Relaxed point defects in ZrN (Fm-3m)

Each is one defect in a periodic cell, named by the atoms that it adds and removes. Nearby atoms may have rearranged, and its site needn't be the most stable one. Unless it was free, the lattice is the bulk crystal's, which may come from another functional.

Ga in place of one Zr atom (GaN27Zr26), relaxed in r2SCAN:
54
Lattice="6.879 0 -6.879 -6.879 -6.879 0 0 6.879 -6.879" pbc="T T T"
N 0 0 -11.551
N 2.289 2.289 -11.469
Zr 4.577 2.302 -11.456
Zr 2.302 4.577 -11.456
N 4.59 4.59 -11.469
N 0 -2.288 -9.167
N -2.288 0 -9.167
N 2.288 0 -9.167
N 0 2.288 -9.167
Zr 2.302 2.302 -9.181
N 4.59 2.289 -9.168
N 2.289 4.59 -9.168
Zr 4.577 4.577 -9.181
Zr 0 0 -9.147
N 0 -4.672 -6.879
N -2.288 -2.288 -6.879
Zr 0 -2.268 -6.879
N 2.288 -2.288 -6.879
N -4.672 0 -6.879
Zr -2.268 0 -6.879
N 0 0 -6.879
Zr 2.268 0 -6.879
N 4.672 0 -6.879
N -2.288 2.288 -6.879
Zr 0 2.268 -6.879
N 2.288 2.288 -6.879
Zr 4.586 2.293 -6.879
Zr 2.293 4.586 -6.879
N 0 4.672 -6.879
Zr -4.577 -4.577 -4.577
N -2.289 -4.59 -4.59
Zr 0 -4.586 -4.586
N -4.59 -2.289 -4.59
Zr -2.302 -2.302 -4.577
N 0 -2.288 -4.591
Zr -4.586 0 -4.586
N -2.288 0 -4.591
Zr 0 0 -4.611
N 2.288 0 -4.591
Zr 4.586 0 -4.586
N 0 2.288 -4.591
Zr 0 4.586 -4.586
N -4.59 -4.59 -2.289
Zr -2.302 -4.577 -2.302
Zr -4.577 -2.302 -2.302
N -2.289 -2.289 -2.289
Zr 0 -2.293 -2.293
Zr -2.293 0 -2.293
Zr 2.293 0 -2.293
Zr 0 2.293 -2.293
N 0 0 -2.207
Zr -4.586 -4.586 0
Zr -2.293 -2.293 0
Ga 0 0 0

Ga in place of one N atom (GaN26Zr27), relaxed in r2SCAN:
54
Lattice="6.879 0 -6.879 -6.879 -6.879 0 0 6.879 -6.879" pbc="T T T"
N -0.027 -0.027 -11.465
Ga 2.293 2.293 -11.465
N 4.613 4.613 -11.465
Zr 6.877 4.588 -11.465
Zr 4.588 6.877 -11.465
N 0 -2.293 -9.172
Zr 2.293 -2.291 -9.171
N -2.293 0 -9.172
Zr 0.001 0.001 -9.173
Zr -2.291 2.293 -9.171
Zr 6.877 2.293 -9.171
Zr 4.585 4.585 -9.173
Zr 2.293 6.877 -9.171
N 2.293 -0.027 -9.145
N -0.027 2.293 -9.145
N 4.613 2.293 -9.145
N 2.293 4.613 -9.145
Zr 2.293 2.293 -9.021
N -0.027 -4.586 -6.906
N -2.293 -2.293 -6.879
Zr 0.001 -2.294 -6.878
N 2.293 -2.266 -6.906
N -4.586 -0.027 -6.906
Zr -2.294 0.001 -6.878
N 0 0 -6.879
Zr 2.293 -0.002 -6.881
N 4.586 0 -6.879
N -2.266 2.293 -6.906
Zr -0.002 2.293 -6.881
Zr 4.588 2.293 -6.881
N 0 4.586 -6.879
Zr 2.293 4.588 -6.881
N 2.293 2.293 -6.826
N -2.346 -4.586 -4.586
Zr -0.151 -4.586 -4.586
N -4.586 -2.346 -4.586
Zr -2.291 -2.291 -4.586
N -0.027 -2.266 -4.586
Zr 2.293 -2.142 -4.586
Zr -4.586 -0.151 -4.586
N -2.266 -0.027 -4.586
Zr -0.002 -0.002 -4.586
N 2.293 0.053 -4.586
Zr -2.142 2.293 -4.586
N 0.053 2.293 -4.586
Zr 2.293 2.293 -4.586
N -4.586 -4.586 -2.346
N -2.293 -2.293 -2.293
Zr 0.001 -2.294 -2.294
Zr -2.294 0.001 -2.294
N 0 0 -2.293
Zr -4.586 -4.586 -0.151
Zr -6.878 -6.878 0.001
Zr -2.294 -2.294 0.001
